Relaxed structures from a DFT study of an adlayer of SiF on Ni/Si-terminated NiSi(111)

They can include metastable forms and reference structures, such as a clean host or a free molecule. Learned potentials proposed many of the starting structures, and made any amorphous part.

A slab (F14Ni42Si62), relaxed in rev-vdW-DF2 with the first 51 atoms held:
118
Lattice="12.2077 0 0 -3.6401 9.4845 0 0 0 25" pbc="T T F"
Si 10.925 0.632 6
Si 5.643 3.794 6
Si 0.36 6.955 6
Ni 10.224 2.833 6.214
Ni 4.942 5.995 6.214
Ni -0.341 9.156 6.214
Si 5.426 0.475 6.349
Si 0.144 3.637 6.349
Si 7.069 6.798 6.349
Si 1.746 1.488 6.425
Si 8.671 4.65 6.425
Si 3.389 7.811 6.425
Ni 3.874 2.291 6.56
Ni -1.409 5.453 6.56
Ni 5.516 8.614 6.56
Si 8.455 1.331 6.774
Si 3.172 4.492 6.774
Si -2.11 7.654 6.774
Ni 6.365 2.25 7.511
Ni 1.083 5.412 7.511
Ni 8.008 8.573 7.511
Ni -0.119 1.743 7.78
Ni 6.806 4.905 7.78
Ni 1.523 8.066 7.78
Si 9.998 2.662 8.517
Si 4.716 5.824 8.517
Si -0.567 8.985 8.517
Ni 2.372 1.702 8.731
Ni 9.297 4.863 8.731
Ni 4.015 8.025 8.731
Si 6.102 0.357 8.942
Si 4.499 2.505 8.866
Si 0.82 3.518 8.942
Si -0.783 5.667 8.866
Si 7.745 6.68 8.942
Si 6.142 8.828 8.866
Ni 8.229 1.16 9.077
Ni 2.947 4.321 9.077
Ni -2.336 7.483 9.077
Si 0.603 0.2 9.291
Si 7.528 3.361 9.291
Si 2.246 6.522 9.291
Ni 10.721 1.119 10.028
Ni 5.438 4.28 10.028
Ni 0.156 7.441 10.028
Ni 4.236 0.612 10.296
Ni -1.046 3.773 10.296
Ni 5.879 6.934 10.296
Si 2.147 1.531 11.033
Si 9.072 4.692 11.033
Si 3.789 7.854 11.033
Ni 1.444 3.735 11.205
Ni 8.336 6.886 11.225
Ni 6.669 0.564 11.288
Si 8.842 1.371 11.393
Si 5.124 2.414 11.401
Si 3.582 4.614 11.409
Si -0.134 5.554 11.403
Si -1.717 7.705 11.375
Ni 7.266 3.167 11.529
Si 6.782 8.728 11.452
Ni 0.358 0.008 11.591
Ni 1.989 6.358 11.57
Si -0.319 2.226 11.862
Si 6.564 5.404 11.868
Si 1.296 8.577 11.933
Ni 9.818 3.126 12.58
Ni -0.816 9.467 12.641
Ni 3.274 2.728 12.742
Ni -2.029 5.787 12.752
Ni 4.419 6.34 12.76
Ni 4.908 9.002 12.796
Si 1.247 3.479 13.51
Si 8.169 6.758 13.596
Si 6.581 0.535 13.691
Ni 5.681 2.669 13.681
Si 7.93 3.561 13.665
Ni 0.375 5.741 13.662
Si 2.425 6.758 13.822
Ni 7.339 8.946 13.782
Si 0.946 0.22 13.859
Si 9.39 1.282 14.102
Si -1.207 7.46 14.075
Ni -0.549 2.057 14.232
Si 4.198 4.421 14.159
Ni 6.457 5.226 14.211
Ni 0.913 8.446 14.325
Si 3.918 1.259 14.354
Si -1.36 4.297 14.449
Si 5.635 7.485 14.435
Si 1.127 5.095 15.615
Si 6.388 3.313 15.706
Si 11.421 0.393 15.823
Si 2.616 8.997 15.76
Si 7.757 5.708 16.03
Si 8.356 2.094 16.13
Si 0.613 2.838 16.116
Si -2.475 7.244 16.108
Si 3.363 5.287 16.239
Si 2.631 1.611 16.324
Si 9.469 4.1 16.438
Si 4.271 7.456 16.38
Si 0.022 8.022 16.375
F 0.498 6.364 16.849
F 5.797 0.584 16.898
F 10.307 0.128 16.967
Si -2.469 9.384 17.01
F 5.58 3.522 17.085
F 7.033 6.336 17.341
F 8.213 1.337 17.548
F -1.963 6.465 17.483
F 0.036 2.768 17.639
F 3.454 1.959 17.66
F 3.356 4.651 17.725
F 10.04 4.053 17.937
F 4.77 7.767 17.871
F 0.289 8.528 17.876
F -2.623 9.315 18.606

A slab (F14Ni42Si62), relaxed in rev-vdW-DF2 with the first 51 atoms held:
118
Lattice="12.2077 0 0 -3.6401 9.4845 0 0 0 25" pbc="T T F"
Si 10.925 0.632 6
Si 5.643 3.794 6
Si 0.36 6.955 6
Ni 10.224 2.833 6.214
Ni 4.942 5.995 6.214
Ni -0.341 9.156 6.214
Si 5.426 0.475 6.349
Si 0.144 3.637 6.349
Si 7.069 6.798 6.349
Si 1.746 1.488 6.425
Si 8.671 4.65 6.425
Si 3.389 7.811 6.425
Ni 3.874 2.291 6.56
Ni -1.409 5.453 6.56
Ni 5.516 8.614 6.56
Si 8.455 1.331 6.774
Si 3.172 4.492 6.774
Si -2.11 7.654 6.774
Ni 6.365 2.25 7.511
Ni 1.083 5.412 7.511
Ni 8.008 8.573 7.511
Ni -0.119 1.743 7.78
Ni 6.806 4.905 7.78
Ni 1.523 8.066 7.78
Si 9.998 2.662 8.517
Si 4.716 5.824 8.517
Si -0.567 8.985 8.517
Ni 2.372 1.702 8.731
Ni 9.297 4.863 8.731
Ni 4.015 8.025 8.731
Si 6.102 0.357 8.942
Si 4.499 2.505 8.866
Si 0.82 3.518 8.942
Si -0.783 5.667 8.866
Si 7.745 6.68 8.942
Si 6.142 8.828 8.866
Ni 8.229 1.16 9.077
Ni 2.947 4.321 9.077
Ni -2.336 7.483 9.077
Si 0.603 0.2 9.291
Si 7.528 3.361 9.291
Si 2.246 6.522 9.291
Ni 10.721 1.119 10.028
Ni 5.438 4.28 10.028
Ni 0.156 7.441 10.028
Ni 4.236 0.612 10.296
Ni -1.046 3.773 10.296
Ni 5.879 6.934 10.296
Si 2.147 1.531 11.033
Si 9.072 4.692 11.033
Si 3.789 7.854 11.033
Ni 1.43 3.731 11.21
Ni 8.336 6.878 11.22
Ni 6.673 0.554 11.306
Si 8.859 1.333 11.411
Si 5.126 2.409 11.386
Si 3.569 4.577 11.398
Si -0.15 5.559 11.396
Si -1.722 7.715 11.37
Ni 7.277 3.145 11.529
Ni 0.375 0.007 11.564
Ni 1.99 6.349 11.561
Si 6.822 8.697 11.563
Si -0.332 2.221 11.843
Si 6.548 5.38 11.854
Si 1.3 8.567 11.937
Ni 2.853 0.014 12.586
Ni 9.799 3.13 12.578
Ni 3.287 2.69 12.739
Ni 4.402 6.298 12.709
Ni -2.049 5.832 12.774
Ni 4.942 8.97 12.847
Si 1.268 3.452 13.508
Ni 0.371 5.737 13.62
Si 8.116 6.696 13.556
Si 6.617 0.503 13.694
Ni 5.662 2.596 13.667
Si 7.9 3.504 13.686
Si 2.434 6.721 13.817
Si 0.926 0.221 13.852
Si -1.245 7.607 13.961
Ni 7.276 8.85 14.107
Si 9.324 1.291 14.188
Ni -0.53 2.083 14.177
Si 4.138 4.382 14.164
Ni 6.38 5.135 14.195
Ni 0.885 8.365 14.331
Si 3.862 1.199 14.384
Si -1.377 4.323 14.397
Si 5.51 7.353 14.479
Si 1.088 4.984 15.532
Si 6.288 3.182 15.697
Si 2.564 8.967 15.743
Si 11.118 0.815 15.898
Si 0.665 2.762 16.158
Si 7.492 5.607 16.152
Si 8.383 2.274 16.27
Si 3.272 5.209 16.279
Si 8.066 7.939 16.266
Si 2.516 1.351 16.363
Si 9.479 4.346 16.371
Si 4.136 7.384 16.416
Si 0.11 7.835 16.461
F 5.802 0.633 16.819
F 0.149 6.116 16.765
Si -1.999 8.693 16.935
F 5.306 3.257 16.965
F 10.607 1.116 17.391
F 8.162 1.392 17.601
F 6.687 5.507 17.567
F 3.314 1.658 17.73
F 0.125 3.012 17.673
F 3.238 4.507 17.73
F 10.216 4.785 17.739
F 7.36 8.069 17.736
F 0.939 8.128 17.825
F 4.705 7.74 17.87
F -2.138 8.699 18.548

A slab (F14Ni42Si62), relaxed in rev-vdW-DF2 with the first 51 atoms held:
118
Lattice="12.2077 0 0 -3.6401 9.4845 0 0 0 25" pbc="T T F"
Si 10.925 0.632 6
Si 5.643 3.794 6
Si 0.36 6.955 6
Ni 10.224 2.833 6.214
Ni 4.942 5.995 6.214
Ni -0.341 9.156 6.214
Si 5.426 0.475 6.349
Si 0.144 3.637 6.349
Si 7.069 6.798 6.349
Si 1.746 1.488 6.425
Si 8.671 4.65 6.425
Si 3.389 7.811 6.425
Ni 3.874 2.291 6.56
Ni -1.409 5.453 6.56
Ni 5.516 8.614 6.56
Si 8.455 1.331 6.774
Si 3.172 4.492 6.774
Si -2.11 7.654 6.774
Ni 6.365 2.25 7.511
Ni 1.083 5.412 7.511
Ni 8.008 8.573 7.511
Ni -0.119 1.743 7.78
Ni 6.806 4.905 7.78
Ni 1.523 8.066 7.78
Si 9.998 2.662 8.517
Si 4.716 5.824 8.517
Si -0.567 8.985 8.517
Ni 2.372 1.702 8.731
Ni 9.297 4.863 8.731
Ni 4.015 8.025 8.731
Si 6.102 0.357 8.942
Si 4.499 2.505 8.866
Si 0.82 3.518 8.942
Si -0.783 5.667 8.866
Si 7.745 6.68 8.942
Si 6.142 8.828 8.866
Ni 8.229 1.16 9.077
Ni 2.947 4.321 9.077
Ni -2.336 7.483 9.077
Si 0.603 0.2 9.291
Si 7.528 3.361 9.291
Si 2.246 6.522 9.291
Ni 10.721 1.119 10.028
Ni 5.438 4.28 10.028
Ni 0.156 7.441 10.028
Ni 4.236 0.612 10.296
Ni -1.046 3.773 10.296
Ni 5.879 6.934 10.296
Si 2.147 1.531 11.033
Si 9.072 4.692 11.033
Si 3.789 7.854 11.033
Ni 1.414 3.716 11.248
Ni 6.709 0.576 11.255
Ni 8.346 6.887 11.303
Si 8.863 1.378 11.375
Si 5.155 2.403 11.386
Si 3.556 4.551 11.361
Si -0.115 5.556 11.412
Si -1.702 7.704 11.409
Si 6.826 8.713 11.502
Ni 7.296 3.182 11.56
Ni 2.016 6.348 11.611
Ni -3.259 9.473 11.565
Si 6.563 5.39 11.841
Si -0.328 2.194 11.854
Si 1.33 8.578 11.892
Ni 2.863 0.026 12.638
Ni 9.817 3.119 12.574
Ni 4.46 6.31 12.603
Ni 3.284 2.652 12.742
Ni 4.926 8.996 12.741
Ni -2.002 5.733 12.776
Si 6.566 0.459 13.649
Ni 5.782 2.626 13.639
Si 1.24 3.376 13.572
Si 7.976 3.735 13.704
Ni 0.394 5.609 13.697
Si 8.123 6.621 13.662
Si 0.923 0.323 13.83
Si 4.212 4.385 13.907
Si 2.443 6.477 13.939
Si -0.905 7.518 13.853
Ni 7.292 8.911 13.932
Si 9.411 1.29 14.006
Ni -0.587 2.035 14.237
Ni 6.314 5.226 14.186
Ni 1.103 8.535 14.277
Si 4.06 1.296 14.384
Si 5.337 7.477 14.411
Si -1.375 4.239 14.48
Si -2.628 7.384 15.442
Si 3.256 8.207 15.376
Si 6.309 3.346 15.693
Si 0.897 5.198 15.854
Si 11.404 0.585 16.032
Si 8.34 2.16 15.955
Si 3.194 4.676 15.996
Si 0.52 2.85 16.194
Si 0.027 9.049 16.206
Si 2.855 2.323 16.343
Si 6.833 7.774 16.26
Si 9.417 4.197 16.442
Si 7.362 5.421 16.511
F -1.936 6.35 16.572
Si -2.328 9.315 16.732
F 3.025 8.028 16.948
F 7.798 0.991 16.951
F 5.364 2.917 16.956
F 4.12 5.482 17.046
F 0.588 6.288 17.018
F 10.379 1.131 17.188
F 5.965 8.062 17.59
F 0.806 9.193 17.59
F 0.155 2.749 17.778
F 3.11 2.027 17.915
F 10.122 4.183 17.887
F 6.844 5.311 18.047
F -2.35 9.103 18.33

A slab (F15Ni42Si63), relaxed in rev-vdW-DF2 with the first 51 atoms held:
120
Lattice="12.2077 0 0 -3.6401 9.4845 0 0 0 25" pbc="T T F"
Si 10.925 0.632 6
Si 5.643 3.794 6
Si 0.36 6.955 6
Ni 10.224 2.833 6.214
Ni 4.942 5.995 6.214
Ni -0.341 9.156 6.214
Si 5.426 0.475 6.349
Si 0.144 3.637 6.349
Si 7.069 6.798 6.349
Si 1.746 1.488 6.425
Si 8.671 4.65 6.425
Si 3.389 7.811 6.425
Ni 3.874 2.291 6.56
Ni -1.409 5.453 6.56
Ni 5.516 8.614 6.56
Si 8.455 1.331 6.774
Si 3.172 4.492 6.774
Si -2.11 7.654 6.774
Ni 6.365 2.25 7.511
Ni 1.083 5.412 7.511
Ni 8.008 8.573 7.511
Ni -0.119 1.743 7.78
Ni 6.806 4.905 7.78
Ni 1.523 8.066 7.78
Si 9.998 2.662 8.517
Si 4.716 5.824 8.517
Si -0.567 8.985 8.517
Ni 2.372 1.702 8.731
Ni 9.297 4.863 8.731
Ni 4.015 8.025 8.731
Si 6.102 0.357 8.942
Si 4.499 2.505 8.866
Si 0.82 3.518 8.942
Si -0.783 5.667 8.866
Si 7.745 6.68 8.942
Si 6.142 8.828 8.866
Ni 8.229 1.16 9.077
Ni 2.947 4.321 9.077
Ni -2.336 7.483 9.077
Si 0.603 0.2 9.291
Si 7.528 3.361 9.291
Si 2.246 6.522 9.291
Ni 10.721 1.119 10.028
Ni 5.438 4.28 10.028
Ni 0.156 7.441 10.028
Ni 4.236 0.612 10.296
Ni -1.046 3.773 10.296
Ni 5.879 6.934 10.296
Si 2.147 1.531 11.033
Si 9.072 4.692 11.033
Si 3.789 7.854 11.033
Ni 1.441 3.731 11.177
Ni 8.334 6.884 11.219
Ni 6.674 0.565 11.314
Si 8.856 1.343 11.417
Si 5.121 2.414 11.368
Si 3.569 4.613 11.377
Si -0.131 5.557 11.41
Si -1.719 7.711 11.385
Ni 7.282 3.166 11.533
Ni 0.391 0.009 11.586
Ni 1.988 6.368 11.584
Si 6.833 8.699 11.561
Si -0.307 2.222 11.851
Si 6.54 5.392 11.856
Si 1.279 8.576 11.934
Ni 2.812 0.009 12.639
Ni 9.825 3.12 12.584
Ni 3.262 2.744 12.715
Ni -2.036 5.788 12.744
Ni 4.386 6.32 12.723
Ni 4.945 8.964 12.836
Si 1.247 3.564 13.476
Si 8.134 6.659 13.542
Ni 5.703 2.642 13.586
Si 6.568 0.494 13.7
Si 7.946 3.663 13.662
Ni 0.361 5.762 13.68
Si 0.92 0.176 13.892
Si 2.405 6.733 13.873
Si 9.459 1.278 14.071
Si 4.122 4.389 14.131
Si -1.24 7.446 14.101
Ni -0.48 2.12 14.209
Ni 6.33 5.176 14.171
Ni 7.251 8.866 14.226
Si 3.985 1.286 14.298
Ni 0.871 8.446 14.31
Si -1.385 4.339 14.446
Si 5.457 7.393 14.503
Si 6.33 3.232 15.624
Si 1.005 5.238 15.723
Si 2.583 8.935 15.75
Si 11.452 0.822 16.003
Si 8.362 2.119 16.004
Si 0.84 2.897 16.064
Si 3.274 5.218 16.238
Si 7.655 7.68 16.162
Si -2.218 7.283 16.291
Si 2.889 1.694 16.382
Si 9.41 4.167 16.426
Si 7.314 5.376 16.416
Si -0.173 8.632 16.36
Si 4.125 7.364 16.458
F 5.715 0.518 16.877
F 5.291 3.107 16.854
Si 1.223 0.068 17.008
F 0.317 6.047 16.966
F 8.126 1.042 17.195
F 10.543 1.262 17.259
F 0.407 2.956 17.64
F 3.311 4.521 17.695
F -2.116 6.566 17.749
F 7.272 8.152 17.68
F 10.178 4.053 17.83
F 3.422 1.908 17.884
F 6.565 5.302 17.857
F 4.688 7.682 17.923
F 0.355 8.449 17.867
F 1.219 0.036 18.605

A slab (F15Ni42Si63), relaxed in rev-vdW-DF2 with the first 51 atoms held:
120
Lattice="12.2077 0 0 -3.6401 9.4845 0 0 0 25" pbc="T T F"
Si 10.925 0.632 6
Si 5.643 3.794 6
Si 0.36 6.955 6
Ni 10.224 2.833 6.214
Ni 4.942 5.995 6.214
Ni -0.341 9.156 6.214
Si 5.426 0.475 6.349
Si 0.144 3.637 6.349
Si 7.069 6.798 6.349
Si 1.746 1.488 6.425
Si 8.671 4.65 6.425
Si 3.389 7.811 6.425
Ni 3.874 2.291 6.56
Ni -1.409 5.453 6.56
Ni 5.516 8.614 6.56
Si 8.455 1.331 6.774
Si 3.172 4.492 6.774
Si -2.11 7.654 6.774
Ni 6.365 2.25 7.511
Ni 1.083 5.412 7.511
Ni 8.008 8.573 7.511
Ni -0.119 1.743 7.78
Ni 6.806 4.905 7.78
Ni 1.523 8.066 7.78
Si 9.998 2.662 8.517
Si 4.716 5.824 8.517
Si -0.567 8.985 8.517
Ni 2.372 1.702 8.731
Ni 9.297 4.863 8.731
Ni 4.015 8.025 8.731
Si 6.102 0.357 8.942
Si 4.499 2.505 8.866
Si 0.82 3.518 8.942
Si -0.783 5.667 8.866
Si 7.745 6.68 8.942
Si 6.142 8.828 8.866
Ni 8.229 1.16 9.077
Ni 2.947 4.321 9.077
Ni -2.336 7.483 9.077
Si 0.603 0.2 9.291
Si 7.528 3.361 9.291
Si 2.246 6.522 9.291
Ni 10.721 1.119 10.028
Ni 5.438 4.28 10.028
Ni 0.156 7.441 10.028
Ni 4.236 0.612 10.296
Ni -1.046 3.773 10.296
Ni 5.879 6.934 10.296
Si 2.147 1.531 11.033
Si 9.072 4.692 11.033
Si 3.789 7.854 11.033
Ni 1.442 3.73 11.177
Ni 8.334 6.884 11.219
Ni 6.675 0.565 11.314
Si 8.857 1.343 11.417
Si 5.121 2.414 11.368
Si 3.57 4.613 11.378
Si -0.13 5.557 11.411
Si -1.719 7.711 11.384
Ni 7.282 3.166 11.533
Ni 0.391 0.01 11.586
Ni 1.988 6.368 11.584
Si 6.833 8.698 11.56
Si -0.308 2.223 11.851
Si 6.54 5.392 11.855
Si 1.279 8.576 11.933
Ni 2.812 0.009 12.64
Ni 9.825 3.121 12.585
Ni 3.261 2.743 12.715
Ni -2.035 5.788 12.744
Ni 4.385 6.32 12.724
Ni 4.946 8.963 12.835
Si 1.248 3.566 13.476
Si 8.135 6.655 13.541
Ni 5.703 2.643 13.587
Si 6.566 0.493 13.699
Si 7.944 3.661 13.664
Ni 0.36 5.763 13.68
Si 0.919 0.18 13.891
Si 2.404 6.732 13.873
Si 9.461 1.277 14.068
Si 4.122 4.387 14.131
Si -1.236 7.448 14.098
Ni -0.48 2.123 14.209
Ni 6.328 5.176 14.169
Ni 7.253 8.865 14.225
Si 3.987 1.287 14.299
Ni 0.873 8.448 14.31
Si -1.387 4.34 14.447
Si 5.458 7.394 14.502
Si 6.331 3.233 15.626
Si 1.009 5.24 15.723
Si 2.586 8.936 15.749
Si 11.454 0.823 16.002
Si 8.364 2.116 16
Si 0.84 2.9 16.064
Si 3.278 5.219 16.238
Si 7.657 7.677 16.157
Si -2.216 7.294 16.284
Si 2.89 1.699 16.384
Si 9.407 4.164 16.429
Si 7.311 5.373 16.417
Si -0.171 8.64 16.359
Si 4.128 7.366 16.459
F 5.715 0.517 16.877
F 5.292 3.103 16.855
Si 1.225 0.074 17.012
F 0.328 6.054 16.965
F 8.129 1.03 17.183
F 10.544 1.262 17.258
F 0.407 2.958 17.64
F 3.315 4.524 17.696
F -2.107 6.56 17.733
F 7.273 8.152 17.673
F 10.173 4.048 17.834
F 3.42 1.913 17.887
F 6.558 5.309 17.856
F 4.688 7.683 17.925
F 0.351 8.453 17.868
F 1.216 0.036 18.609

A slab (F15Ni42Si63), relaxed in rev-vdW-DF2 with the first 51 atoms held:
120
Lattice="12.2077 0 0 -3.6401 9.4845 0 0 0 25" pbc="T T F"
Si 10.925 0.632 6
Si 5.643 3.794 6
Si 0.36 6.955 6
Ni 10.224 2.833 6.214
Ni 4.942 5.995 6.214
Ni -0.341 9.156 6.214
Si 5.426 0.475 6.349
Si 0.144 3.637 6.349
Si 7.069 6.798 6.349
Si 1.746 1.488 6.425
Si 8.671 4.65 6.425
Si 3.389 7.811 6.425
Ni 3.874 2.291 6.56
Ni -1.409 5.453 6.56
Ni 5.516 8.614 6.56
Si 8.455 1.331 6.774
Si 3.172 4.492 6.774
Si -2.11 7.654 6.774
Ni 6.365 2.25 7.511
Ni 1.083 5.412 7.511
Ni 8.008 8.573 7.511
Ni -0.119 1.743 7.78
Ni 6.806 4.905 7.78
Ni 1.523 8.066 7.78
Si 9.998 2.662 8.517
Si 4.716 5.824 8.517
Si -0.567 8.985 8.517
Ni 2.372 1.702 8.731
Ni 9.297 4.863 8.731
Ni 4.015 8.025 8.731
Si 6.102 0.357 8.942
Si 4.499 2.505 8.866
Si 0.82 3.518 8.942
Si -0.783 5.667 8.866
Si 7.745 6.68 8.942
Si 6.142 8.828 8.866
Ni 8.229 1.16 9.077
Ni 2.947 4.321 9.077
Ni -2.336 7.483 9.077
Si 0.603 0.2 9.291
Si 7.528 3.361 9.291
Si 2.246 6.522 9.291
Ni 10.721 1.119 10.028
Ni 5.438 4.28 10.028
Ni 0.156 7.441 10.028
Ni 4.236 0.612 10.296
Ni -1.046 3.773 10.296
Ni 5.879 6.934 10.296
Si 2.147 1.531 11.033
Si 9.072 4.692 11.033
Si 3.789 7.854 11.033
Ni 1.442 3.731 11.177
Ni 8.334 6.884 11.219
Ni 6.674 0.565 11.315
Si 8.857 1.343 11.417
Si 5.121 2.414 11.368
Si 3.569 4.613 11.377
Si -0.131 5.557 11.411
Si -1.719 7.711 11.384
Ni 7.282 3.166 11.533
Ni 0.391 0.009 11.584
Ni 1.988 6.368 11.584
Si 6.833 8.699 11.56
Si -0.307 2.222 11.851
Si 6.541 5.392 11.856
Si 1.279 8.577 11.934
Ni 2.811 0.009 12.641
Ni 9.826 3.12 12.585
Ni 3.261 2.743 12.715
Ni -2.036 5.788 12.744
Ni 4.386 6.32 12.722
Ni 4.945 8.964 12.835
Si 1.247 3.565 13.476
Si 8.135 6.658 13.542
Ni 5.703 2.642 13.587
Si 6.569 0.494 13.701
Si 7.945 3.663 13.662
Ni 0.361 5.763 13.68
Si 0.916 0.18 13.89
Si 2.406 6.734 13.873
Si 9.459 1.278 14.071
Si 4.122 4.389 14.131
Si -1.238 7.448 14.098
Ni -0.48 2.122 14.21
Ni 6.329 5.176 14.171
Ni 7.25 8.866 14.227
Si 3.986 1.287 14.299
Ni 0.873 8.447 14.311
Si -1.386 4.341 14.447
Si 5.456 7.394 14.502
Si 6.331 3.233 15.624
Si 1.007 5.24 15.723
Si 2.584 8.937 15.751
Si 11.452 0.823 16.003
Si 8.362 2.118 16.005
Si 0.839 2.9 16.065
Si 3.275 5.219 16.238
Si 7.656 7.68 16.161
Si -2.217 7.29 16.286
Si 2.89 1.699 16.383
Si 9.409 4.166 16.429
Si 7.314 5.376 16.416
Si -0.172 8.637 16.361
Si 4.126 7.366 16.458
F 5.716 0.519 16.879
F 5.292 3.107 16.853
Si 1.224 0.072 17.009
F 0.323 6.053 16.966
F 8.128 1.039 17.194
F 10.545 1.263 17.26
F 0.406 2.959 17.641
F 3.313 4.524 17.695
F -2.11 6.563 17.738
F 7.275 8.153 17.679
F 10.176 4.052 17.833
F 3.421 1.911 17.886
F 6.562 5.304 17.856
F 4.689 7.683 17.924
F 0.352 8.454 17.869
F 1.219 0.037 18.607
